Relaxed crystal structures

InTi3N3 (P4/mmm), relaxed in r2SCAN:
{"group": "P4/mmm", "cell": {"a": 2.954, "c": 10.144}, "sites": [["In", "1a", 0, 0, 0], ["Ti", "1b", 0, 0, 0.5], ["Ti", "2h", 0.5, 0.5, 0.2988], ["N", "1d", 0.5, 0.5, 0.5], ["N", "2g", 0, 0, 0.287]]}

InTi3N3 (P63/mmc), relaxed in r2SCAN:
{"group": "P6_3/mmc", "cell": {"a": 3.06, "c": 39.113}, "sites": [["In", "2a", 0, 0, 0], ["N", "4f", "1/3", "2/3", 0.0368], ["Ti", "4f", "2/3", "1/3", 0.0692], ["N", "4e", 0, 0, 0.0984], ["Ti", "4f", "1/3", "2/3", 0.1294], ["N", "4f", "2/3", "1/3", 0.1613], ["Ti", "4e", 0, 0, 0.1884], ["In", "2c", "1/3", "2/3", 0.25]]}

InTi2N3 (P-3m1), relaxed in r2SCAN:
{"group": "P-3m1", "cell": {"a": 3.087, "c": 7.665}, "sites": [["In", "1a", 0, 0, 0], ["N", "2d", "1/3", "2/3", 0.1853], ["Ti", "2d", "2/3", "1/3", 0.3513], ["N", "1b", 0, 0, 0.5]]}

InTi3N3 (P4/mmm), relaxed in r2SCAN:
{"group": "P4/mmm", "cell": {"a": 2.939, "c": 10.503}, "sites": [["In", "1c", 0.5, 0.5, 0], ["Ti", "1b", 0, 0, 0.5], ["Ti", "2h", 0.5, 0.5, 0.3003], ["N", "1d", 0.5, 0.5, 0.5], ["N", "2g", 0, 0, 0.2973]]}

InTi3N3 (P4/nmm), relaxed in r2SCAN:
{"group": "P4/nmm", "origin": 2, "cell": {"a": 2.975, "c": 19.297}, "sites": [["In", "2c", 0.25, 0.25, 0.066], ["Ti", "2c", 0.25, 0.25, 0.2278], ["N", "2c", 0.75, 0.75, 0.226], ["N", "2c", 0.25, 0.25, 0.3338], ["Ti", "2c", 0.75, 0.75, 0.3357], ["Ti", "2c", 0.25, 0.25, 0.4441], ["N", "2c", 0.75, 0.75, 0.446]]}

InTi3N3 (P4/nmm), relaxed in r2SCAN:
{"group": "P4/nmm", "origin": 2, "cell": {"a": 2.979, "c": 19.062}, "sites": [["In", "2c", 0.25, 0.25, 0.0776], ["N", "2c", 0.25, 0.25, 0.2221], ["Ti", "2c", 0.75, 0.75, 0.2254], ["Ti", "2c", 0.25, 0.25, 0.3339], ["N", "2c", 0.75, 0.75, 0.3321], ["N", "2c", 0.25, 0.25, 0.4451], ["Ti", "2c", 0.75, 0.75, 0.4436]]}

InTi3N3 (P4/mmm), relaxed in r2SCAN:
{"group": "P4/mmm", "cell": {"a": 2.995, "c": 101.877}, "sites": [["In", "1a", 0, 0, 0], ["In", "2h", 0.5, 0.5, 0.0277], ["In", "2g", 0, 0, 0.0554], ["In", "2h", 0.5, 0.5, 0.0831], ["In", "2g", 0, 0, 0.1114], ["In", "2h", 0.5, 0.5, 0.1374], ["Ti", "2h", 0.5, 0.5, 0.1683], ["N", "2g", 0, 0, 0.1679], ["Ti", "2g", 0, 0, 0.1886], ["N", "2h", 0.5, 0.5, 0.1883], ["Ti", "2h", 0.5, 0.5, 0.2092], ["N", "2g", 0, 0, 0.2094], ["Ti", "2g", 0, 0, 0.2302], ["N", "2h", 0.5, 0.5, 0.23], ["Ti", "2h", 0.5, 0.5, 0.2508], ["N", "2g", 0, 0, 0.2509], ["Ti", "2g", 0, 0, 0.2715], ["N", "2h", 0.5, 0.5, 0.2716], ["Ti", "2h", 0.5, 0.5, 0.2924], ["N", "2g", 0, 0, 0.2923], ["Ti", "2g", 0, 0, 0.3131], ["N", "2h", 0.5, 0.5, 0.3131], ["Ti", "2h", 0.5, 0.5, 0.3339], ["N", "2g", 0, 0, 0.3339], ["Ti", "2g", 0, 0, 0.3547], ["N", "2h", 0.5, 0.5, 0.3546], ["Ti", "2h", 0.5, 0.5, 0.3754], ["N", "2g", 0, 0, 0.3754], ["Ti", "2g", 0, 0, 0.3962], ["N", "2h", 0.5, 0.5, 0.3962], ["Ti", "2h", 0.5, 0.5, 0.4169], ["N", "2g", 0, 0, 0.4169], ["Ti", "2g", 0, 0, 0.4377], ["N", "2h", 0.5, 0.5, 0.4377], ["Ti", "2h", 0.5, 0.5, 0.4585], ["N", "2g", 0, 0, 0.4585], ["Ti", "2g", 0, 0, 0.4792], ["N", "2h", 0.5, 0.5, 0.4793], ["Ti", "1d", 0.5, 0.5, 0.5], ["N", "1b", 0, 0, 0.5]]}

InTi3N3 (Pmmm), relaxed in r2SCAN:
{"group": "Pmmm", "cell": {"a": 2.997, "b": 2.993, "c": 102.364}, "sites": [["In", "1a", 0, 0, 0], ["In", "2s", 0.5, 0, 0.0285], ["In", "2q", 0, 0, 0.0567], ["In", "2s", 0.5, 0, 0.0853], ["In", "2q", 0, 0, 0.1138], ["In", "2t", 0.5, 0.5, 0.1392], ["Ti", "2t", 0.5, 0.5, 0.17], ["N", "2q", 0, 0, 0.1695], ["Ti", "2q", 0, 0, 0.1902], ["N", "2t", 0.5, 0.5, 0.1899], ["Ti", "2t", 0.5, 0.5, 0.2107], ["N", "2q", 0, 0, 0.2109], ["Ti", "2q", 0, 0, 0.2315], ["N", "2t", 0.5, 0.5, 0.2313], ["Ti", "2t", 0.5, 0.5, 0.252], ["N", "2q", 0, 0, 0.2521], ["Ti", "2q", 0, 0, 0.2727], ["N", "2t", 0.5, 0.5, 0.2728], ["Ti", "2t", 0.5, 0.5, 0.2935], ["N", "2q", 0, 0, 0.2934], ["Ti", "2q", 0, 0, 0.314], ["N", "2t", 0.5, 0.5, 0.3141], ["Ti", "2t", 0.5, 0.5, 0.3348], ["N", "2q", 0, 0, 0.3347], ["Ti", "2q", 0, 0, 0.3554], ["N", "2t", 0.5, 0.5, 0.3554], ["Ti", "2t", 0.5, 0.5, 0.376], ["N", "2q", 0, 0, 0.3761], ["Ti", "2q", 0, 0, 0.3967], ["N", "2t", 0.5, 0.5, 0.3967], ["Ti", "2t", 0.5, 0.5, 0.4174], ["N", "2q", 0, 0, 0.4174], ["Ti", "2q", 0, 0, 0.438], ["N", "2t", 0.5, 0.5, 0.438], ["Ti", "2t", 0.5, 0.5, 0.4587], ["N", "2q", 0, 0, 0.4587], ["Ti", "2q", 0, 0, 0.4793], ["N", "2t", 0.5, 0.5, 0.4794], ["Ti", "1h", 0.5, 0.5, 0.5], ["N", "1c", 0, 0, 0.5]]}

InTi3N3 (Pmmn), relaxed in r2SCAN:
{"group": "Pmmn", "origin": 2, "cell": {"a": 2.978, "b": 2.973, "c": 19.248}, "sites": [["In", "2b", 0.25, 0.75, 0.0693], ["Ti", "2a", 0.25, 0.25, 0.2276], ["N", "2a", 0.75, 0.75, 0.2253], ["N", "2a", 0.25, 0.25, 0.3335], ["Ti", "2a", 0.75, 0.75, 0.3352], ["Ti", "2a", 0.25, 0.25, 0.4439], ["N", "2a", 0.75, 0.75, 0.4458]]}

InTi3N3 (P4/nmm), relaxed in r2SCAN+rVV10:
{"group": "P4/nmm", "origin": 2, "cell": {"a": 2.969, "c": 19.155}, "sites": [["In", "2c", 0.25, 0.25, 0.0659], ["Ti", "2c", 0.25, 0.25, 0.2259], ["N", "2c", 0.75, 0.75, 0.2244], ["N", "2c", 0.25, 0.25, 0.3328], ["Ti", "2c", 0.75, 0.75, 0.3347], ["Ti", "2c", 0.25, 0.25, 0.4438], ["N", "2c", 0.75, 0.75, 0.4456]]}

InTi3N3 (P4/nmm), relaxed in r2SCAN:
{"group": "P4/nmm", "origin": 2, "cell": {"a": 2.99, "c": 56.444}, "sites": [["In", "2c", 0.25, 0.25, 0.0243], ["In", "2c", 0.25, 0.25, 0.0796], ["In", "2c", 0.25, 0.25, 0.8738], ["Ti", "2c", 0.25, 0.25, 0.2188], ["Ti", "2c", 0.25, 0.25, 0.2939], ["Ti", "2c", 0.25, 0.25, 0.3687], ["Ti", "2c", 0.25, 0.25, 0.4438], ["Ti", "2c", 0.25, 0.25, 0.5187], ["Ti", "2c", 0.25, 0.25, 0.5937], ["Ti", "2c", 0.25, 0.25, 0.6689], ["Ti", "2c", 0.25, 0.25, 0.7439], ["Ti", "2c", 0.25, 0.25, 0.8178], ["N", "2c", 0.25, 0.25, 0.1814], ["N", "2c", 0.25, 0.25, 0.2564], ["N", "2c", 0.25, 0.25, 0.3313], ["N", "2c", 0.25, 0.25, 0.4062], ["N", "2c", 0.25, 0.25, 0.4812], ["N", "2c", 0.25, 0.25, 0.5563], ["N", "2c", 0.25, 0.25, 0.6312], ["N", "2c", 0.25, 0.25, 0.7064], ["N", "2c", 0.25, 0.25, 0.7817]]}
